Relaxed surfaces of SbS (C2/c)

Miller indices refer to the conventional cell with roughly a = 11.6 Å, b = 11.4 Å, c = 7.6 Å, beta = 112.0°. A slab's termination, or an adsorbate's site, needn't be the most stable one. Unless it was free, the lattice is the bulk crystal's, which may come from another functional.

A (111) slab (24 S and 24 Sb atoms), relaxed in r2SCAN+rVV10:
48
Lattice="8.1126 0 0 -2.0915 12.3411 0 0 0 28.676" pbc="T T F"
Sb 5.913 2.799 7.239
S 7.797 1.719 8.307
S 4.168 1.617 8.436
Sb 3.308 10.862 8.404
Sb 0.356 10.803 8.473
S 3.677 8.481 8.843
Sb 5.862 5.265 8.916
S 0.063 8.431 8.894
S -0.374 4.688 10.335
S 4.11 4.464 10.413
Sb 1.909 7.818 10.369
Sb 7.557 2.275 10.663
Sb 4.617 2.049 10.848
S 0.14 11.512 10.803
S 3.64 11.461 10.765
Sb 5.965 9.565 11.754
Sb 1.864 10.209 12.078
S -0.386 8.3 13.012
S 4.199 8.319 13.048
Sb 5.323 5.393 13.185
Sb 2.387 5.256 13.312
Sb 5.923 11.958 13.491
S 2.121 2.861 13.702
S 5.768 2.984 13.695
S 4.119 11.244 14.981
S -0.346 11.368 14.974
Sb 3.964 2.27 15.185
Sb -0.612 8.973 15.364
Sb 4.565 8.835 15.491
S 5.689 5.909 15.628
S 2.16 5.929 15.664
Sb -0.089 4.019 16.598
Sb 3.922 4.663 16.922
Sb 5.27 12.179 17.828
S 1.635 2.716 17.873
S 6.247 2.767 17.911
Sb 2.331 11.953 18.013
Sb -0.134 6.41 18.307
S 2.149 9.54 18.341
S 5.777 9.764 18.263
S 6.21 5.747 19.833
S 1.711 5.797 19.782
Sb 4.025 8.963 19.76
S 7.81 0.27 20.24
Sb 1.418 3.426 20.203
Sb 6.58 3.366 20.272
S 4.182 0.168 20.369
Sb 3.975 11.429 21.437

A (24-1) slab (40 S and 40 Sb atoms), relaxed in r2SCAN+rVV10:
80
Lattice="12.5171 0 0 -3.992 14.8063 0 0 0 28.9364" pbc="T T F"
S 9.741 5.595 7.135
S 7.567 0.367 7.503
Sb -0.441 5.081 7.616
S 0.247 7.365 8.077
S 10.553 2.078 8.269
Sb 4.709 13.35 8.615
Sb 8.162 2.392 8.739
Sb 8.902 6.626 9.152
Sb 7.2 14.759 9.296
S 2.34 4.325 9.575
S 3.83 9.806 9.764
Sb -1.176 8.118 9.901
Sb 6.182 9.343 10.2
Sb -0.811 4.186 10.364
S 9.289 4.715 10.633
S 5.209 6.026 10.649
S 3.537 13.797 10.734
Sb 2.737 6.438 10.813
S 6.788 11.623 10.826
Sb 3.25 2.506 10.962
Sb 8.266 1.208 11.462
S -0.338 6.404 11.463
S 10.633 0.649 11.557
Sb 5.616 3.98 11.904
Sb 2.958 10.597 11.895
S -2.181 13.945 12.209
S 8.965 8.336 12.271
Sb 5.3 12.181 12.724
Sb 0.142 13.408 12.74
S 1.76 3.062 12.835
Sb 5.926 8.185 12.887
S 3.455 8.555 13.15
S -0.721 10.119 13.309
S 4.785 0.885 13.352
Sb 2.397 5.338 13.517
Sb 9.317 10.519 13.465
Sb 9.905 6.554 13.762
S 4.715 4.771 14.024
S 6.301 10.34 14.128
Sb -3.102 14.8 14.296
Sb -0.283 8.111 14.641
S 2.831 12.571 14.808
S 8.409 3.334 14.912
Sb 3.22 1.551 15.175
Sb 10.727 2.767 15.42
Sb -0.185 12.392 15.472
S 8.339 7.22 15.584
S -2.664 12.793 15.628
S 5.677 14.357 15.787
Sb 3.206 14.726 16.049
S -1.152 5.043 16.101
Sb 8.991 9.504 16.196
Sb 3.833 10.731 16.213
S -1.203 8.966 16.727
S 0.167 14.575 16.665
Sb 7.509 4.125 17.033
Sb 6.174 12.314 17.042
S 2.492 7.456 17.379
S 0.945 1.702 17.473
Sb 4.859 6.897 17.475
Sb 9.874 5.599 17.974
Sb 10.387 1.667 18.124
S 2.344 11.288 18.111
S 5.596 9.115 18.202
S 7.915 2.079 18.288
S 3.835 3.39 18.303
Sb 1.418 3.919 18.573
Sb 2.951 13.568 18.737
Sb -2.209 14.794 19.035
S 5.302 13.105 19.173
S 10.785 3.78 19.362
Sb 1.932 8.152 19.641
Sb 4.223 1.479 19.784
Sb 4.963 5.713 20.198
Sb 4.423 9.561 20.322
S 2.571 6.028 20.668
S 0.36 0.74 20.86
Sb 1.048 3.024 21.32
S 5.557 7.739 21.433
S 3.384 2.51 21.801

A (24-1) slab (56 S and 56 Sb atoms), relaxed in r2SCAN+rVV10:
112
Lattice="12.5171 0 0 -3.992 14.8063 0 0 0 33.9679" pbc="T T F"
S 9.828 5.615 7.075
S 7.819 0.294 7.305
Sb -0.361 5.123 7.609
S 0.286 7.414 8.09
S 10.709 2.073 8.249
Sb 8.284 2.347 8.537
Sb 4.912 13.313 8.531
Sb 8.926 6.624 9.077
Sb 7.315 14.788 9.367
S 2.391 4.354 9.595
S 3.879 9.822 9.731
Sb -1.185 8.145 9.885
Sb 6.221 9.374 10.231
Sb -0.793 4.207 10.343
S 3.575 13.771 10.546
S 9.298 4.708 10.552
S 5.224 6.089 10.702
Sb 2.747 6.472 10.836
S 6.812 11.658 10.861
Sb 3.321 2.548 10.985
Sb 8.197 1.211 11.277
S -0.354 6.434 11.454
S 10.565 0.72 11.562
Sb 2.958 10.634 11.834
Sb 5.655 4.054 11.972
S 8.948 8.384 12.239
S -2.084 13.915 12.173
Sb 5.259 12.232 12.716
Sb 0.242 13.414 12.721
S 1.802 3.071 12.846
Sb 5.898 8.243 12.916
S 3.427 8.614 13.141
S 4.862 0.892 13.343
S -0.738 10.138 13.309
Sb 2.382 5.363 13.536
Sb 9.303 10.549 13.472
Sb 9.901 6.564 13.68
S 4.701 4.834 14.074
S 6.256 10.417 14.151
Sb -3.029 14.775 14.248
Sb -0.299 8.113 14.618
S 8.476 3.172 14.681
S 2.913 12.434 14.836
Sb 3.271 1.543 15.157
Sb 10.8 2.656 15.223
Sb -0.122 12.351 15.434
S 8.322 7.208 15.518
S -2.598 12.774 15.599
S -1.073 4.929 15.876
S 5.777 14.179 15.87
Sb 3.302 14.625 16.029
Sb 8.96 9.484 16.189
Sb 3.887 10.605 16.286
S 0.253 14.551 16.622
S -1.232 8.949 16.715
Sb 7.53 4.044 16.76
Sb 6.202 12.166 17.208
S 0.962 1.659 17.346
S 2.447 7.261 17.253
Sb 9.844 5.605 17.682
Sb 4.771 6.726 17.779
Sb 10.43 1.585 17.939
S 7.955 2.031 18.098
S 2.287 11.281 18.091
S 3.813 3.437 18.369
Sb 1.337 3.86 18.534
S 5.409 9.002 18.45
Sb 2.931 13.554 18.745
Sb -2.057 14.667 18.811
S 10.819 3.777 19.132
Sb 1.514 8.097 19.35
S 5.256 13.038 19.287
Sb 4.243 1.435 19.72
S 7.476 5.793 19.817
S 9.031 11.376 19.894
Sb 3.831 9.646 20.288
Sb -1.167 10.847 20.432
Sb 4.429 5.661 20.496
S 0.345 0.512 20.625
S 1.953 6.072 20.659
S 10.304 7.596 20.827
Sb 7.834 7.967 21.052
S -0.588 13.139 21.122
Sb 0.973 2.796 21.246
Sb 8.473 3.978 21.252
S 4.784 7.826 21.729
S 3.299 2.295 21.795
Sb 8.077 12.156 21.996
Sb 10.774 5.577 22.134
S 7.159 0.684 22.406
S 1.568 9.776 22.513
Sb 9.527 0.193 22.691
Sb -2.107 13.662 22.983
S 6.92 4.553 23.107
Sb -1.532 9.738 23.132
S 8.508 10.121 23.265
S 10.157 2.439 23.421
S 4.433 11.502 23.416
Sb 2.007 12.003 23.625
Sb 7.51 6.836 23.737
Sb 2.4 8.065 24.083
S 9.853 6.388 24.237
S -1.176 11.856 24.373
Sb 6.416 1.423 24.601
Sb 4.806 9.586 24.891
Sb 8.82 2.897 25.437
Sb 5.447 13.863 25.43
S 3.023 14.137 25.719
S 0.929 8.796 25.878
Sb 1.575 11.087 26.359
S 9.905 1.11 26.663
S 3.904 10.595 26.893

A (130) slab (32 S and 32 Sb atoms), relaxed in r2SCAN+rVV10:
64
Lattice="7.6297 0 0 -1.2107 17.0423 0 0 0 30.3959" pbc="T T F"
S 5.652 3.453 7.071
S 3.812 8.908 7.5
Sb 5.171 7.074 8.317
Sb 3.845 2.519 8.406
Sb -0.038 3.306 8.509
S 4.809 0.318 8.694
S 3.202 5.859 9.162
Sb 2.658 9.823 9.444
Sb 6.952 0.713 9.797
S 6.747 4.753 10.286
S 4.781 10.408 10.544
S 2.309 13.532 10.719
Sb 2.229 7.282 10.897
Sb 5.945 8.29 10.896
Sb 4.591 3.722 10.976
S 1.916 1.987 11.29
S 5.86 1.689 11.787
Sb 0.469 12.637 12.032
Sb 4.233 13.422 12.205
Sb 1.967 17.036 12.158
S 4.221 7.307 12.301
S 1.44 10.426 12.422
S -0.214 16.011 12.849
Sb 0.681 2.984 13.227
Sb 3.638 10.865 13.52
S 3.329 14.882 13.957
S 0.133 6.64 14.319
S 2.871 3.411 14.368
Sb 0.078 0.439 14.585
Sb 1.136 13.862 14.618
Sb 3.859 1.204 14.763
S 6.144 12.152 14.923
S 2.414 11.846 15.473
Sb 5.91 5.751 15.632
Sb 2.062 6.516 15.811
Sb -0.207 10.135 15.778
S 6.898 3.545 16.028
S 2.007 0.315 16.077
S 5.23 9.116 16.439
Sb 4.921 13.133 16.876
Sb 1.459 3.971 17.169
S 1.143 7.987 17.547
S -0.511 13.572 17.974
S 4.338 16.691 18.095
Sb 6.591 6.961 18.238
Sb 4.326 10.576 18.191
Sb 0.46 11.361 18.364
S 3.91 5.267 18.609
S 0.224 4.968 19.106
Sb 5.178 3.234 19.419
Sb 2.614 15.708 19.5
Sb 6.329 16.716 19.498
S 6.249 10.465 19.677
S 3.778 13.59 19.852
S 3.023 2.203 20.11
Sb 2.817 6.242 20.598
Sb 5.9 14.174 20.952
S 6.567 1.096 21.234
S 4.96 6.637 21.701
Sb 2.177 3.65 21.887
Sb 5.924 4.437 21.99
Sb 3.388 16.924 22.078
S 4.747 15.09 22.895
S 4.118 3.503 23.325

A (42-1) slab (40 S and 40 Sb atoms), relaxed in r2SCAN+rVV10:
80
Lattice="9.5591 0 0 1.9461 18.958 0 0 0 29.7044" pbc="T T F"
S 8.811 8.535 6.963
S 9.578 2.698 7.79
Sb 6.549 8.575 7.836
S 6.418 10.999 8.095
Sb 9.779 4.979 8.631
S 7.362 5.315 8.677
Sb 10.193 9.58 8.673
Sb 8.313 1.485 9.447
Sb 8.206 11.562 9.618
S 3.662 14.39 9.56
Sb 6.447 3.623 10.226
S 9.658 7.859 10.349
S 4.057 8.612 10.311
Sb 10.976 14.493 10.459
Sb 7.156 7.914 10.613
S 10.925 16.913 10.793
Sb 4.324 10.93 11.189
S 0.359 1.848 11.255
Sb 5.086 15.348 11.294
S 1.826 11.104 11.421
Sb 0.515 4.256 11.497
S 7.387 10.23 11.506
S 7.718 4.571 12.098
Sb 3.065 7.308 12.125
S 6.196 1.096 12.286
Sb 3.178 17.357 12.343
S 4.506 13.603 12.928
S 8.52 14.347 12.921
Sb 1.119 9.309 13.015
Sb 3.886 1.237 13.069
Sb 1.984 13.697 13.222
S 3.859 3.661 13.36
S 4.854 7.739 13.734
Sb 8.781 16.666 13.857
Sb 4.847 10.164 13.991
S 6.276 16.79 14.042
Sb 7.583 2.101 14.098
S 2.292 15.994 14.176
Sb 7.533 12.985 14.701
S 2.54 10.341 14.796
S 1.046 6.733 14.909
Sb 5.613 4.089 15.003
S 1.295 1.08 15.528
Sb 5.563 14.973 15.607
S 6.87 0.284 15.663
Sb 8.299 6.911 15.713
Sb 4.365 0.408 15.847
S 8.292 9.335 15.97
S 9.286 13.413 16.344
Sb 1.603 3.377 16.482
Sb 9.26 15.838 16.636
Sb 2.468 7.765 16.689
S 4.626 2.727 16.783
S 8.64 3.471 16.777
S 6.95 15.978 17.418
Sb 2.355 18.675 17.361
Sb 10.081 9.766 17.579
S 5.427 12.503 17.606
S 5.759 6.844 18.199
Sb 3.072 12.818 18.208
S 1.761 5.97 18.284
Sb 8.06 1.726 18.41
S 3.228 15.226 18.45
Sb 8.821 6.144 18.515
S 2.221 0.161 18.911
Sb 5.99 9.161 19.092
Sb 2.17 2.581 19.245
S 9.089 8.462 19.394
S 3.488 9.215 19.355
Sb 6.698 13.451 19.479
S 9.484 2.684 20.145
Sb 4.94 5.512 20.086
Sb 4.833 15.589 20.257
Sb 2.953 7.494 21.032
S 5.784 11.759 21.027
Sb 3.366 12.095 21.073
S 6.728 6.076 21.61
Sb 6.597 8.499 21.868
S 3.568 14.376 21.914
S 4.335 8.539 22.741

A (51-1) slab (40 S and 40 Sb atoms), relaxed in r2SCAN+rVV10:
80
Lattice="13.7316 0 0 -2.5437 15.063 0 0 0 28.5284" pbc="T T F"
S 8.002 14.852 7.045
S 4.61 0.304 7.281
Sb 8.558 0.705 8.117
Sb 4.235 2.216 8.735
Sb 1.745 13.414 8.68
S 5.227 13.571 8.835
Sb 9.249 13.745 8.788
S 6.214 5.632 9.34
S -0.56 13.939 9.316
S 0.23 6.241 9.571
S 12.103 0.686 10.15
S 6.097 1.651 10.236
Sb 6.982 12.65 10.311
Sb 2.119 1.014 10.439
Sb 4.212 6.554 10.384
Sb 9.863 1.448 10.678
Sb -0.083 4.309 10.997
Sb -0.114 8.172 11.022
Sb 3.066 14.393 11.091
Sb 7.524 4.706 11.154
S 3.489 4.374 11.251
S 1.737 11.58 11.639
S 11.356 4.841 11.657
S 6.677 14.489 11.905
S 9.785 12.321 11.969
S 3.605 0.276 12.241
S 7.773 6.817 12.368
S 1.782 7.593 12.474
Sb 5.341 3.551 12.732
Sb 11.526 7 12.759
Sb -0.269 12.535 12.79
Sb 5.502 7.484 12.895
Sb 9.379 10.317 13.308
Sb 1.293 5.305 13.39
Sb 3.191 10.717 13.403
Sb 9.421 14.246 13.506
S -0.822 10.215 13.593
S 7.085 10.892 13.922
S 0.029 2.411 13.987
S 4.95 5.513 14.231
S 8.099 3.142 14.298
S -0.711 6.244 14.541
S 3.421 12.826 14.606
S 11.328 13.503 14.935
Sb 1.085 9.472 15.022
Sb 11.757 3.351 15.139
Sb 7.314 13.001 15.126
Sb 1.127 13.401 15.221
Sb 7.547 1.171 15.634
Sb 10.775 11.183 15.738
Sb 1.523 1.655 15.769
Sb 7.708 5.104 15.796
S 11.267 1.063 16.054
S 5.276 1.838 16.16
S 9.444 8.38 16.287
S 3.829 9.229 16.623
S 0.721 11.397 16.56
S 1.694 3.815 16.871
S 8.768 12.138 16.89
S 9.561 4.281 17.277
Sb 5.526 3.949 17.375
Sb 7.44 9.325 17.437
Sb 13.163 0.483 17.507
Sb -0.599 4.346 17.531
Sb 3.187 7.207 17.851
Sb 8.837 2.101 18.145
Sb 10.93 7.641 18.09
Sb 3.524 11.068 18.218
S 6.952 7.004 18.292
S 0.946 7.969 18.379
S 12.82 2.414 18.957
S 6.836 3.023 19.189
S 11.066 9.779 19.213
Sb 1.256 9.974 19.74
S 5.279 10.147 19.694
Sb 8.814 6.439 19.794
Sb 8.761 10.304 19.848
Sb 4.491 7.95 20.412
S 8.439 8.352 21.248
S 2.503 8.866 21.484

A (150) slab (40 S and 40 Sb atoms), relaxed in r2SCAN+rVV10:
80
Lattice="7.6297 0 0 -4.5611 27.365 0 0 0 28.3088" pbc="T T F"
S 1.36 1.045 6.892
S -1.097 22.923 7.079
Sb -1.759 26.705 7.819
Sb 0.875 23.003 8.479
Sb -2.863 22.181 8.576
Sb 0.35 2.193 8.8
S -3.628 25.601 8.98
S -1.868 20.055 9.16
S 5.582 11.579 9.252
S 0.086 5.978 9.486
S 2.542 2.938 9.634
S 0.049 24.695 10.035
Sb 3.776 0.894 10.133
Sb -0.606 9.871 10.179
Sb 0.289 20.628 10.157
Sb -4.462 27.232 10.608
Sb 2.06 6.148 10.903
Sb -2.07 23.758 10.927
Sb 5.943 5.289 10.996
Sb 4.582 12.733 11.158
S 5.15 8.766 11.334
S 2.811 22.153 11.496
S 6.966 3.184 11.7
S 2.209 0.084 11.806
S 4.339 16.566 11.861
S -0.861 13.478 12
S -0.789 21.862 12.001
S 1.182 7.889 12.382
Sb 0.371 11.431 12.487
Sb 1.567 3.832 12.637
Sb 4.075 20.3 12.64
Sb 4.325 10.399 12.966
Sb -0.917 6.943 13.309
Sb 2.537 15.886 13.341
Sb -1.329 16.693 13.297
Sb 1.611 23.432 13.262
S 1.921 19.403 13.519
S 3.93 5.397 13.876
S 3.538 13.772 14.052
S 0.912 27.218 14.148
S -1.194 10.617 14.16
S -3.82 24.063 14.257
S 0.35 5.073 14.433
S -2.203 18.432 14.789
Sb 5.196 3.526 14.999
Sb -1.893 14.402 15.047
Sb 1.048 21.141 15.012
Sb -2.819 21.948 14.968
Sb 7.584 0.07 15.343
Sb 2.712 6.638 15.672
Sb 3.273 17.534 15.669
Sb -0.653 26.404 15.822
S 3.097 2.58 15.927
S 0.507 15.973 16.308
S 0.579 24.357 16.309
S 3.009 21.268 16.448
S 2.07 10.386 16.503
S 4.943 7.286 16.609
S 4.537 15.682 16.812
S 6.759 1.703 16.975
Sb 2.766 25.102 17.151
Sb 5.966 5.181 17.313
Sb 2.219 4.322 17.406
Sb 1.789 14.076 17.381
Sb 4.18 10.603 17.701
Sb 4.885 0.599 18.13
Sb 0.504 9.576 18.176
Sb -0.571 17.207 18.151
S -0.331 13.14 18.273
S 1.737 7.532 18.675
S 4.194 4.492 18.823
S 1.586 17.78 19.149
S 1.766 26.256 19.057
S 3.346 12.234 19.329
Sb 3.929 8.277 19.509
Sb 2.581 15.654 19.733
Sb -1.157 14.832 19.83
Sb 1.477 11.13 20.49
S 0.816 14.912 21.229
S 2.919 9.424 21.417

A (150) slab (64 S and 64 Sb atoms), relaxed in r2SCAN+rVV10:
128
Lattice="7.6297 0 0 -4.5611 27.365 0 0 0 35.0082" pbc="T T F"
S 1.635 1.073 6.916
S -1.031 22.953 7.168
Sb -1.54 26.729 7.931
Sb -2.829 22.206 8.626
Sb 0.916 23.004 8.603
Sb 0.511 2.223 8.752
S -3.484 25.625 8.964
S -1.789 11.571 9.174
S -1.861 20.066 9.206
S 0.186 6.025 9.497
S 2.653 2.955 9.721
Sb -0.402 9.86 10.188
Sb 0.286 20.609 10.237
S 0.078 24.68 10.17
Sb 3.839 0.906 10.314
Sb -4.43 27.254 10.527
Sb 6.002 5.325 10.956
Sb 2.125 6.167 10.965
Sb 4.729 12.725 11.013
Sb -2.072 23.75 11.005
S 5.284 8.757 11.221
S 2.873 22.078 11.549
S 6.996 3.199 11.646
S 4.425 16.553 11.785
S 2.153 0.103 11.871
S -0.761 13.458 11.983
S -0.803 21.842 12.079
S 1.224 7.881 12.461
Sb 1.579 3.814 12.631
Sb 0.429 11.406 12.559
Sb 4.126 20.226 12.696
Sb 4.35 10.39 12.791
Sb 2.589 15.846 13.217
Sb -0.912 6.928 13.315
Sb -1.275 16.649 13.264
Sb 1.629 23.342 13.317
S 1.945 19.309 13.521
S 4.049 5.289 13.847
S 3.566 13.712 13.908
S 1.119 27.13 13.91
S -1.252 10.604 14.125
S 0.345 5.05 14.441
S -3.808 23.927 14.39
S -2.171 18.342 14.799
Sb -1.864 14.305 14.926
Sb 5.319 3.412 14.967
Sb 1.017 21.02 15.016
Sb -2.826 21.796 15.103
Sb -0.727 26.418 15.338
Sb 3.055 27.205 15.396
Sb 2.79 6.517 15.644
Sb 3.266 17.432 15.596
S 3.126 2.49 15.771
S 0.259 24.285 16.028
S 0.631 15.792 16.134
S 2.273 10.274 16.2
S 2.941 21.107 16.52
S 5.006 7.087 16.696
S 4.541 15.546 16.726
S 6.71 1.517 16.945
Sb 2.474 24.852 17.066
Sb 2.213 4.165 17.318
Sb 1.905 13.916 17.254
Sb 5.996 4.954 17.386
Sb 0.423 9.56 17.622
Sb 4.206 10.349 17.691
Sb 4.514 0.598 17.754
Sb -0.616 17.027 17.942
S -0.291 12.997 18.063
S 1.413 7.426 18.312
S -2.683 26.333 18.283
S -1.083 20.772 18.489
S 4.146 4.24 18.808
S 1.226 26.087 18.874
S 1.599 17.594 18.98
S 3.293 12.024 19.238
Sb 3.629 7.996 19.364
Sb -1.408 24.447 19.412
Sb -1.197 14.674 19.612
Sb 2.585 15.461 19.67
Sb -2.946 20.082 19.905
Sb 1.1 11.102 20.041
Sb 0.841 20.859 19.992
Sb 0.653 0.208 20.083
S -3.601 23.537 20.209
S -1.556 9.464 20.567
S -1.964 17.952 20.619
S 0.041 3.91 20.884
S 2.853 0.802 21.1
S 0.739 14.748 21.098
S 2.37 9.225 21.161
S -0.087 22.57 21.487
Sb -0.299 7.585 21.694
Sb 0.229 18.536 21.691
Sb 3.133 25.23 21.744
Sb -0.731 26.032 21.791
Sb 2.069 4.124 22.218
Sb -2.268 21.653 22.312
Sb 5.99 3.108 22.449
Sb 4.84 10.7 22.377
S 5.195 6.633 22.547
S 2.661 20.037 22.929
S 7.18 1.056 23.025
S 4.266 14.411 23.137
S -2.567 25.326 23.223
S -0.577 11.314 23.363
S -1.015 19.801 23.46
S 1.135 5.757 23.787
Sb 1.69 1.788 23.995
Sb 4.294 8.347 24.043
Sb 3.93 18.129 24.003
Sb 0.417 9.189 24.052
Sb -1.342 14.624 24.481
Sb 2.58 13.608 24.695
Sb 6.821 4.654 24.821
S 1.78 17.199 24.838
Sb 1.572 21.269 24.772
S 3.766 11.559 25.288
S -1.397 8.489 25.511
S 0.578 2.942 25.834
S 3.718 21.813 25.802
S -2.288 16.253 26.044
Sb -1.722 12.291 26.257
Sb 0.942 18.875 26.405
Sb -2.943 19.672 26.382
Sb 3.398 15.15 27.077
S 2.889 18.926 27.84
S 4.784 13.441 28.093
